Relaxed structures from a DFT study of F on O's site next to a vacancy of O in SiO2 (P3221)

They can include metastable forms, forms that only their symmetry keeps from distorting, and reference structures, such as a clean host or a free molecule. Many lattices were held, and may come from another functional. Learned potentials proposed many of the starting structures, and made any amorphous part.

A supercell with the defect (1 F, 94 O and 48 Si atoms, charge +1), relaxed in r2SCAN:
143
Lattice="-12.2981 4.2602 0 -2.4596 -12.7805 0 7.3788 4.2602 10.8321" pbc="T T T"
Si -6.074 -10.528 0.02
Si -3.615 -6.192 0.045
Si -1.149 -2.026 0.027
O -12.011 -6.015 0.614
O -7.08 -6.034 0.622
O -9.513 -1.745 0.638
O -4.599 -1.732 0.585
O -7.07 2.528 0.606
O -4.61 -10.273 0.651
O -12.002 2.333 0.747
O -2.16 -5.96 0.763
O -9.547 -6.773 1.141
O -2.153 -11.042 1.178
O -4.617 -6.731 1.186
O -11.951 -2.481 1.181
O -2.18 -2.494 1.181
O -7.045 -2.438 1.159
O -9.496 1.704 1.169
O -4.617 1.781 1.196
Si -3.617 -10.797 1.811
Si -1.119 -6.622 1.76
Si -11.007 -6.527 1.776
Si -6.099 -6.526 1.805
Si -8.506 -2.253 1.803
Si -3.658 -2.257 1.782
Si -6.097 2.017 1.792
Si -10.927 1.917 1.873
O -11.54 -7.901 2.432
O -6.597 -7.924 2.433
O -9.011 -3.661 2.408
O -4.2 -3.636 2.425
O -6.65 0.632 2.408
O -1.689 0.603 2.447
O -1.626 -7.893 2.548
O -11.313 0.5 2.627
O -10.934 -5.388 2.926
O -3.618 -1.137 2.943
O -3.535 -9.666 2.968
O -6.075 -5.4 2.965
F -0.929 -5.445 3.014
O -8.485 -1.153 2.993
O 1.419 -1.205 3.018
O -6.053 3.126 2.967
Si -7.532 -8.542 3.602
Si -9.971 -4.264 3.561
Si -5.148 -4.24 3.592
Si -2.593 -0.082 3.599
Si -7.546 0.018 3.601
Si -9.976 4.257 3.623
Si -2.634 -8.54 3.667
Si 0.289 -4.417 3.915
O -10.899 -3.065 4.148
O -3.562 -7.361 4.248
O -6.078 -3.094 4.24
O -8.433 -7.378 4.257
O -8.501 1.146 4.258
O 1.375 1.135 4.265
O -3.455 1.031 4.372
O -0.744 -3.417 4.604
O -1.598 -0.874 4.597
O -4.202 -4.862 4.749
O -4.126 3.571 4.728
O -1.702 -9.151 4.828
O -9.09 -4.877 4.764
O -6.577 -0.57 4.752
O -9.014 3.671 4.784
Si 1.275 -6.171 5.272
Si -8.539 -6.253 5.409
Si -3.682 -6.235 5.408
Si -6.114 -1.971 5.405
Si -3.579 2.233 5.44
Si 1.309 2.24 5.447
Si -8.516 2.277 5.423
Si -1.082 -2.087 5.503
O -2.227 -5.954 6.039
O -9.615 -1.628 6.012
O -7.093 -5.976 6.066
O -4.652 -1.795 6.062
O -7.05 2.473 6.057
O -2.125 2.542 6.068
O 2.766 2.501 6.083
O 0.295 -1.643 6.21
O 0.223 -6.622 6.407
O -7.165 -2.419 6.549
O -4.656 -6.761 6.578
O -2.183 -2.53 6.587
O 2.759 -2.478 6.577
O 0.314 1.724 6.609
O -4.582 1.768 6.621
O -7.07 6.004 6.572
Si -6.112 -6.518 7.23
Si -1.199 -6.476 7.166
Si -3.646 -2.287 7.226
Si -8.618 -2.166 7.196
Si -6.056 1.981 7.235
Si -1.146 2.003 7.236
Si 3.781 1.989 7.236
Si 1.338 -2.235 7.299
O -1.676 -7.885 7.793
O 3.166 -7.815 7.839
O 0.793 -3.655 7.843
O -1.71 0.62 7.846
O -4.182 4.869 7.845
O -4.159 -3.672 7.873
O -6.581 0.595 7.874
O 3.253 0.604 7.876
O -6.04 -5.425 8.418
O -1.085 -5.405 8.363
O 3.755 -5.314 8.373
O -3.569 -1.158 8.381
O -6.024 3.088 8.416
O -1.071 3.12 8.401
O 3.881 3.096 8.409
O 1.452 -1.195 8.521
Si 2.341 -8.521 9.044
Si -5.109 -4.265 9.04
Si -0.146 -4.27 9.016
Si -7.552 0.036 9.037
Si -2.629 -0.014 9.014
Si -5.092 4.252 9.027
Si -0.139 4.299 8.989
Si 2.338 0.031 9.078
O -6.049 -3.099 9.642
O -1.085 -3.12 9.642
O 1.361 1.177 9.649
O -1.079 5.453 9.615
O 1.378 -7.424 9.728
O 3.89 -3.018 9.691
O -3.559 1.134 9.674
O -6.029 5.381 9.69
O -4.201 -4.865 10.237
O 0.787 -4.897 10.175
O -6.658 -0.608 10.225
O -1.684 -0.621 10.174
O -4.137 3.65 10.195
O 5.796 3.638 10.173
O 0.804 3.704 10.158
O 3.288 -0.518 10.275
Si -6.101 -2.003 10.826
Si -1.161 -2.007 10.812
Si -3.575 2.275 10.808
Si 1.31 2.314 10.799
Si -1.157 6.53 10.82
